Relaxed structures: I4/mcm Nb5Ge3(110) on Pbcn Mo2C(010)

2 cells of Nb5Ge3(110) on 3 of Mo2C(010), with [001] along [001]; the film is strained by +1.6% and −1.5% in the plane and +0.1% along its normal. The learned potential PET-MAD placed the film on the substrate, for up to three pairs of terminations. DFT then relaxed up to 6 Å on each side of the interface, with the rest of the substrate held and the rest of the film rigid, and the same atoms of each slab alone.

The interface (24 C, 24 Ge, 48 Mo and 40 Nb atoms), relaxed in r2SCAN+rVV10:
136
Lattice="0 5.2073 0 -14.1628 0 0 0 0 40.32" pbc="T T F"
C -11.804 3.9 7.399
C -7.083 3.9 7.399
C -2.362 3.9 7.399
Mo -10.554 0.239 7.732
Mo -5.833 0.239 7.732
Mo -1.112 0.239 7.732
Mo -13.056 2.352 7.734
Mo -8.335 2.352 7.734
Mo -3.614 2.352 7.734
C -11.803 1.297 8.93
C -7.082 1.297 8.93
C -2.361 1.297 8.93
Mo -10.54 3.008 8.946
Mo -5.819 3.008 8.946
Mo -1.098 3.008 8.946
Mo -13.065 4.793 8.946
Mo -8.344 4.793 8.946
Mo -3.623 4.793 8.946
Mo -10.654 0.425 10.522
Mo -5.933 0.425 10.522
Mo -1.212 0.425 10.522
Mo -12.952 2.175 10.521
Mo -8.231 2.175 10.521
Mo -3.511 2.175 10.521
C -9.442 3.903 10.531
C -4.721 3.903 10.531
C 0 3.903 10.531
C -9.442 1.301 11.99
C -4.721 1.301 11.99
C 0 1.301 11.99
Mo -10.65 3.016 11.988
Mo -5.929 3.016 11.988
Mo -1.208 3.016 11.988
Mo -12.957 4.793 11.991
Mo -8.236 4.793 11.991
Mo -3.515 4.793 11.991
Mo -5.89 0.428 13.538
Mo -1.152 0.411 13.524
Mo -12.996 2.174 13.538
Mo -3.571 2.191 13.524
C -2.361 3.904 13.509
Mo -10.57 0.398 13.56
Mo -8.316 2.204 13.561
C -11.768 3.896 13.55
C -7.117 3.913 13.55
Mo -5.846 3.011 14.921
Mo -1.133 2.977 14.931
Mo -13.04 4.798 14.921
Mo -3.59 4.832 14.931
C -11.75 1.271 15.032
C -7.135 1.33 15.033
C -2.361 1.301 15.018
Mo -10.591 3.03 15.081
Mo -8.295 4.779 15.081
Mo -5.883 0.49 16.495
Mo -13.003 2.112 16.494
C -0.094 3.796 16.504
C -4.629 4.013 16.504
Mo -1.285 0.293 16.563
Mo -10.635 0.45 16.629
Mo -8.251 2.152 16.629
Mo -3.438 2.309 16.563
C -9.443 3.905 16.673
Mo -5.981 3.077 17.683
Mo -12.905 4.732 17.683
C -14.136 1.166 17.929
C -4.749 1.436 17.929
Mo -1.187 2.821 18.102
Mo -10.632 2.9 18.074
Mo -8.254 4.909 18.075
Mo -3.536 4.989 18.102
C -9.442 1.302 19.2
Nb -11.191 0.052 19.674
Nb -0.473 0.154 19.714
Nb -4.25 2.448 19.714
Nb -7.694 2.552 19.674
Ge -12.932 2.933 19.717
Ge -5.952 4.877 19.717
Nb -10.434 2.618 20.83
Nb -1.366 2.738 20.825
Nb -3.356 5.073 20.825
Nb -8.451 5.194 20.831
Nb -5.924 1.229 22.15
Nb -12.961 1.375 22.15
Nb -5.9 3.857 22.228
Nb -12.985 3.954 22.227
Ge -1.136 0.087 22.291
Ge -3.587 2.518 22.292
Ge -8.217 2.625 22.294
Ge -10.668 5.187 22.294
Nb -8.417 0.002 23.709
Nb -10.468 2.603 23.709
Nb -1.328 2.632 23.7
Nb -3.394 5.181 23.699
Ge -12.982 2.609 24.601
Ge -5.903 5.202 24.601
Nb -11.555 0.011 24.808
Nb -0.25 0.016 24.803
Nb -7.33 2.593 24.808
Nb -4.473 2.588 24.803
Ge -2.361 1.303 25.848
Ge -9.442 3.907 25.848
Ge -9.444 1.304 25.851
Ge -2.362 3.907 25.851
Nb -11.556 2.602 26.914
Nb -0.248 2.602 26.912
Nb -7.329 5.206 26.912
Nb -4.474 5.206 26.914
Ge -5.901 2.602 27.067
Ge -12.982 5.206 27.067
Nb -1.331 0 27.979
Nb -8.412 2.604 27.979
Nb -3.392 2.602 27.978
Nb -10.473 5.205 27.978
Ge -10.642 2.6 29.438
Ge -1.163 2.602 29.439
Ge -8.245 5.205 29.439
Ge -3.561 5.203 29.438
Nb -12.984 1.285 29.455
Nb -5.902 1.313 29.454
Nb -12.983 3.917 29.454
Nb -5.903 3.889 29.455
Nb -8.392 2.601 30.847
Nb -3.411 2.6 30.848
Nb -10.492 5.204 30.848
Nb -1.311 5.205 30.847
Nb -11.524 2.599 31.943
Ge -5.901 2.603 31.875
Nb -0.276 2.599 31.944
Ge -12.982 5.206 31.875
Nb -7.358 5.203 31.944
Nb -4.442 5.202 31.943
Ge -9.439 1.302 33.001
Ge -2.359 1.303 33
Ge -9.441 3.906 33
Ge -2.357 3.906 33.001

The strained slab of I4/mcm Nb5Ge3(110) alone (24 Ge and 40 Nb atoms), relaxed in r2SCAN+rVV10:
64
Lattice="0 5.2073 0 -14.1628 0 0 0 0 26.88" pbc="T T F"
Ge -5.897 0.009 6.81
Ge -12.979 2.612 6.81
Nb -11.618 0.008 6.903
Nb -0.176 0.008 6.904
Nb -7.257 2.612 6.904
Nb -4.537 2.612 6.903
Nb -8.388 0.009 7.898
Nb -3.406 0.009 7.898
Nb -10.488 2.613 7.898
Nb -1.306 2.613 7.898
Ge -10.646 0.01 9.309
Ge -1.148 0.01 9.31
Nb -12.979 1.322 9.308
Nb -5.897 1.3 9.308
Ge -8.23 2.614 9.31
Ge -3.565 2.613 9.309
Nb -12.979 3.904 9.308
Nb -5.897 3.926 9.308
Nb -8.401 0.011 10.73
Nb -3.394 0.009 10.729
Nb -10.475 2.613 10.729
Nb -1.319 2.614 10.73
Ge -5.897 0.01 11.682
Ge -12.978 2.614 11.682
Nb -11.543 0.01 11.845
Nb -0.251 0.009 11.845
Nb -7.332 2.613 11.845
Nb -4.462 2.613 11.845
Ge -9.439 1.313 12.9
Ge -2.356 1.312 12.896
Ge -9.438 3.916 12.896
Ge -2.357 3.916 12.9
Nb -7.325 0.008 13.961
Nb -4.47 0.007 13.963
Nb -11.551 2.611 13.963
Nb -0.243 2.611 13.961
Ge -12.978 0.008 14.115
Ge -5.896 2.612 14.115
Nb -10.469 0.007 15.027
Nb -1.327 0.01 15.027
Nb -8.408 2.613 15.027
Nb -3.387 2.611 15.027
Ge -8.24 0.007 16.488
Ge -3.556 0.005 16.487
Nb -12.98 1.295 16.504
Nb -5.897 1.323 16.503
Ge -10.637 2.609 16.487
Ge -1.159 2.611 16.488
Nb -12.979 3.926 16.503
Nb -5.898 3.898 16.504
Nb -10.488 0.006 17.897
Nb -1.306 0.006 17.895
Nb -8.388 2.61 17.895
Nb -3.406 2.61 17.897
Ge -12.977 0.008 18.924
Ge -5.896 2.612 18.924
Nb -7.353 0.005 18.993
Nb -4.438 0.004 18.991
Nb -11.519 2.608 18.991
Nb -0.272 2.608 18.993
Ge -9.434 1.312 20.05
Ge -2.355 1.312 20.049
Ge -9.436 3.916 20.049
Ge -2.353 3.915 20.05

The interface (24 C, 24 Ge, 48 Mo and 40 Nb atoms), relaxed in r2SCAN+rVV10:
136
Lattice="0 5.2073 0 -14.1628 0 0 0 0 40.32" pbc="T T F"
C -11.803 1.304 7.413
C -7.083 1.304 7.413
C -2.362 1.304 7.413
Mo -10.823 3.021 7.635
Mo -6.102 3.021 7.635
Mo -1.382 3.021 7.635
Mo -12.772 4.79 7.636
Mo -8.051 4.79 7.636
Mo -3.33 4.79 7.636
C -14.161 3.905 8.943
C -9.44 3.905 8.943
C -4.719 3.905 8.943
Mo -10.652 0.409 9.007
Mo -5.931 0.409 9.007
Mo -1.21 0.409 9.007
Mo -12.954 2.192 9.008
Mo -8.233 2.192 9.008
Mo -3.513 2.192 9.008
C -9.443 1.301 10.489
C -4.722 1.301 10.489
C -0.001 1.301 10.489
Mo -10.64 3.012 10.462
Mo -5.919 3.012 10.462
Mo -1.198 3.012 10.462
Mo -12.967 4.797 10.464
Mo -8.246 4.797 10.464
Mo -3.526 4.797 10.464
Mo -10.597 0.409 12.007
Mo -5.876 0.409 12.007
Mo -1.155 0.409 12.007
Mo -13.008 2.193 12.008
Mo -8.287 2.193 12.008
Mo -3.566 2.193 12.008
C -11.802 3.904 12
C -7.081 3.904 12
C -2.36 3.904 12
C -11.802 1.301 13.478
C -7.058 1.284 13.491
C -2.383 1.318 13.491
Mo -10.593 2.995 13.453
Mo -5.882 3.021 13.503
Mo -1.17 3.036 13.503
Mo -13.012 4.814 13.453
Mo -8.272 4.774 13.503
Mo -3.56 4.788 13.503
Mo -10.69 0.338 15.02
Mo -1.144 0.476 14.965
Mo -8.297 2.127 14.965
Mo -12.914 2.265 15.02
C -9.508 3.848 15.01
C -4.721 3.905 15.013
C -14.097 3.962 15.01
Mo -5.938 0.426 15.083
Mo -3.503 2.177 15.083
Mo -1.175 3.096 16.433
Mo -8.267 4.715 16.433
C -9.553 1.169 16.491
C -14.051 1.434 16.491
Mo -10.671 2.944 16.548
Mo -5.85 2.993 16.521
Mo -3.591 4.817 16.521
Mo -12.934 4.866 16.549
C -4.721 1.302 16.684
Mo -1.218 0.504 17.747
Mo -8.224 2.099 17.747
C -7.153 3.844 17.956
C -2.288 3.967 17.956
Mo -10.709 0.284 18.075
Mo -12.895 2.318 18.075
Mo -6.004 0.294 18.157
Mo -3.437 2.308 18.157
C -11.802 3.905 19.29
Nb -10.022 2.683 19.651
Nb -6.598 2.868 19.745
Nb -2.845 4.943 19.745
Nb -13.582 5.126 19.651
Ge -8.308 0.354 19.772
Ge -1.134 2.248 19.772
Nb -10.816 0.042 20.852
Nb -5.714 0.157 20.853
Nb -3.728 2.446 20.853
Nb -12.789 2.561 20.853
Nb -1.164 3.808 22.183
Nb -8.278 4.001 22.183
Ge -13.037 0.008 22.299
Nb -1.191 1.232 22.267
Nb -8.251 1.37 22.267
Ge -10.568 2.595 22.299
Ge -5.944 2.701 22.323
Ge -3.498 5.108 22.323
Nb -5.757 0.032 23.728
Nb -12.825 2.604 23.723
Nb -3.685 2.57 23.728
Nb -10.779 5.205 23.724
Ge -8.268 0.011 24.628
Ge -1.173 2.591 24.628
Nb -9.69 2.62 24.826
Nb -6.836 2.621 24.832
Nb -13.915 5.189 24.825
Nb -2.607 5.187 24.832
Ge -11.803 1.302 25.873
Ge -4.721 1.302 25.87
Ge -11.802 3.905 25.87
Ge -4.722 3.906 25.873
Nb -13.915 2.6 26.936
Nb -2.608 2.6 26.934
Nb -9.689 5.204 26.934
Nb -6.834 5.204 26.936
Ge -8.261 2.601 27.089
Ge -1.18 5.204 27.089
Nb -10.772 2.603 28.001
Nb -5.752 2.6 28
Nb -12.833 5.203 28
Nb -3.691 5.206 28.001
Nb -8.262 1.312 29.477
Nb -1.181 1.284 29.477
Ge -13.002 2.598 29.46
Ge -3.523 2.6 29.461
Nb -8.263 3.887 29.477
Nb -1.18 3.915 29.477
Ge -10.604 5.204 29.461
Ge -5.92 5.202 29.46
Nb -10.752 2.599 30.869
Nb -5.771 2.599 30.87
Nb -12.852 5.202 30.87
Nb -3.671 5.203 30.869
Ge -8.261 2.601 31.897
Ge -1.179 5.205 31.897
Nb -13.883 2.597 31.965
Nb -2.636 2.597 31.966
Nb -9.717 5.201 31.966
Nb -6.802 5.2 31.965
Ge -11.799 1.301 33.023
Ge -4.719 1.301 33.022
Ge -11.801 3.905 33.022
Ge -4.717 3.904 33.023

The interface (24 C, 24 Ge, 48 Mo and 40 Nb atoms), relaxed in r2SCAN+rVV10:
136
Lattice="0 5.2073 0 -14.1628 0 0 0 0 40.32" pbc="T T F"
C -11.803 1.304 7.278
C -7.083 1.304 7.278
C -2.362 1.304 7.278
Mo -10.823 3.021 7.499
Mo -6.102 3.021 7.499
Mo -1.382 3.021 7.499
Mo -12.772 4.79 7.5
Mo -8.051 4.79 7.5
Mo -3.33 4.79 7.5
C -14.161 3.905 8.807
C -9.44 3.905 8.807
C -4.719 3.905 8.807
Mo -10.652 0.409 8.871
Mo -5.931 0.409 8.871
Mo -1.21 0.409 8.871
Mo -12.954 2.192 8.872
Mo -8.233 2.192 8.872
Mo -3.513 2.192 8.872
Mo -10.64 3.012 10.326
Mo -5.919 3.012 10.326
Mo -1.198 3.012 10.326
Mo -12.967 4.797 10.328
Mo -8.246 4.797 10.328
Mo -3.526 4.797 10.328
C -9.443 1.301 10.353
C -4.722 1.301 10.353
C -0.001 1.301 10.353
Mo -10.597 0.409 11.871
Mo -5.876 0.409 11.871
Mo -1.155 0.409 11.871
Mo -13.008 2.193 11.872
Mo -8.287 2.193 11.872
Mo -3.566 2.193 11.872
C -11.802 3.904 11.864
C -7.081 3.904 11.864
C -2.36 3.904 11.864
C -7.081 1.301 13.341
Mo -10.609 2.995 13.338
Mo -3.554 4.814 13.339
C -11.813 1.293 13.354
C -2.35 1.309 13.354
Mo -5.874 3.023 13.354
Mo -1.156 3.026 13.353
Mo -13.007 4.784 13.353
Mo -8.288 4.787 13.354
Mo -10.689 0.377 14.92
Mo -5.905 0.438 14.867
Mo -1.199 0.434 14.927
Mo -12.963 2.168 14.927
Mo -8.257 2.165 14.866
Mo -3.474 2.226 14.919
C -9.479 3.876 14.851
C -4.684 3.934 14.851
C 0 3.905 14.867
Mo -1.214 3.045 16.34
Mo -5.879 3.053 16.31
Mo -12.949 4.767 16.341
Mo -8.283 4.757 16.309
C -9.48 1.22 16.402
C -4.683 1.382 16.402
Mo -10.659 2.958 16.353
Mo -3.504 4.853 16.354
C 0 1.303 16.458
Mo -6.045 0.439 17.701
Mo -8.118 2.164 17.699
Mo -1.302 0.556 17.935
Mo -12.859 2.047 17.936
C -11.904 3.899 17.892
C -7.082 3.905 17.856
C -2.259 3.912 17.892
Mo -10.632 0.323 18.02
Mo -3.531 2.282 18.019
Ge -10.41 2.787 18.985
Ge -3.752 5.028 18.985
Nb -1.474 3.688 19.893
Nb -12.689 4.128 19.892
Ge -7.082 3.909 19.959
Nb -8.495 1.214 20.078
Ge 0 1.304 20.073
Nb -5.668 1.395 20.077
Nb -2.559 1.242 20.931
Nb -11.604 1.366 20.93
Nb -4.572 3.791 21.069
Nb -9.591 4.026 21.068
Nb -0.007 0.017 22.471
Ge -9.446 1.335 22.524
Ge -4.717 1.276 22.524
Nb -14.156 2.592 22.472
Nb -7.088 2.621 22.488
Ge -11.834 3.929 22.462
Ge -2.329 3.889 22.463
Nb -7.075 5.197 22.489
Nb -11.666 1.316 23.932
Nb -2.498 1.294 23.932
Nb -9.606 3.919 23.941
Nb -4.557 3.9 23.941
Ge -0.001 1.304 24.867
Ge -7.082 3.908 24.867
Nb -8.509 1.304 25.021
Nb -5.654 1.303 25.02
Nb -12.735 3.906 25.02
Nb -1.427 3.908 25.021
Ge -10.623 0.006 26.084
Ge -3.541 0.005 26.081
Ge -10.622 2.609 26.081
Ge -3.542 2.609 26.084
Nb -12.736 1.304 27.147
Nb -1.428 1.304 27.145
Nb -8.509 3.908 27.145
Nb -5.654 3.908 27.147
Ge -7.081 1.305 27.3
Ge 0 3.908 27.3
Nb -9.592 1.315 28.218
Nb -4.574 1.296 28.218
Nb -11.655 3.899 28.218
Nb -2.511 3.919 28.218
Nb -7.076 0.014 29.702
Ge -11.825 1.268 29.66
Ge -2.341 1.341 29.658
Nb -14.158 2.618 29.702
Nb -7.087 2.593 29.7
Ge -9.423 3.944 29.658
Ge -4.743 3.872 29.66
Nb -0.006 5.197 29.7
Nb -4.578 1.223 31.078
Nb -9.584 1.384 31.077
Nb -11.66 3.827 31.078
Nb -2.503 3.988 31.077
Nb -12.715 1.339 32.142
Ge -7.079 1.309 32.129
Nb -1.447 1.259 32.139
Ge -14.161 3.913 32.129
Nb -8.528 3.863 32.139
Nb -5.633 3.943 32.142
Ge -10.621 0.003 33.094
Ge -3.54 2.606 33.094

The strained slab of I4/mcm Nb5Ge3(110) alone (24 Ge and 40 Nb atoms), relaxed in r2SCAN+rVV10:
64
Lattice="0 5.2073 0 -14.1628 0 0 0 0 28" pbc="T T F"
Ge -3.54 0.011 6.984
Ge -10.621 2.615 6.984
Nb -8.534 1.289 7.934
Nb -5.628 1.335 7.934
Ge 0.001 1.314 7.91
Nb -12.709 3.939 7.934
Ge -7.08 3.917 7.91
Nb -1.452 3.893 7.934
Nb -11.659 1.214 8.976
Nb -2.501 1.412 8.977
Nb -4.578 3.817 8.976
Nb -9.582 4.016 8.977
Nb -14.147 0.021 10.401
Nb -7.096 0.002 10.402
Ge -4.749 1.264 10.402
Ge -9.412 1.364 10.403
Nb -7.065 2.625 10.401
Nb -0.015 2.605 10.402
Ge -11.83 3.868 10.402
Ge -2.331 3.967 10.403
Nb -11.646 1.313 11.849
Nb -2.516 1.316 11.85
Nb -9.597 3.92 11.85
Nb -4.564 3.916 11.849
Ge 0 1.313 12.783
Ge -7.081 3.917 12.783
Nb -8.508 1.313 12.938
Nb -5.652 1.312 12.937
Nb -12.734 3.916 12.937
Nb -1.426 3.917 12.938
Ge -10.623 0.015 14.001
Ge -3.54 0.015 13.997
Ge -10.621 2.618 13.997
Ge -3.541 2.619 14.001
Nb -12.735 1.313 15.064
Nb -1.427 1.313 15.062
Nb -8.508 3.917 15.062
Nb -5.653 3.917 15.064
Ge -7.08 1.314 15.217
Ge 0.001 3.917 15.217
Nb -9.591 1.324 16.135
Nb -4.573 1.305 16.135
Nb -11.654 3.909 16.135
Nb -2.51 3.928 16.135
Nb -7.075 0.023 17.619
Ge -11.823 1.278 17.576
Ge -2.34 1.35 17.575
Nb -14.157 2.627 17.619
Nb -7.086 2.602 17.617
Ge -4.742 3.881 17.576
Ge -9.422 3.953 17.575
Nb -0.005 5.206 17.617
Nb -4.577 1.232 18.995
Nb -9.583 1.393 18.993
Nb -11.659 3.836 18.995
Nb -2.502 3.997 18.993
Ge -7.078 1.318 20.046
Ge -14.16 3.922 20.046
Nb -12.714 1.348 20.058
Nb -1.446 1.268 20.056
Nb -8.527 3.872 20.056
Nb -5.632 3.952 20.058
Ge -10.62 0.012 21.011
Ge -3.538 2.615 21.011
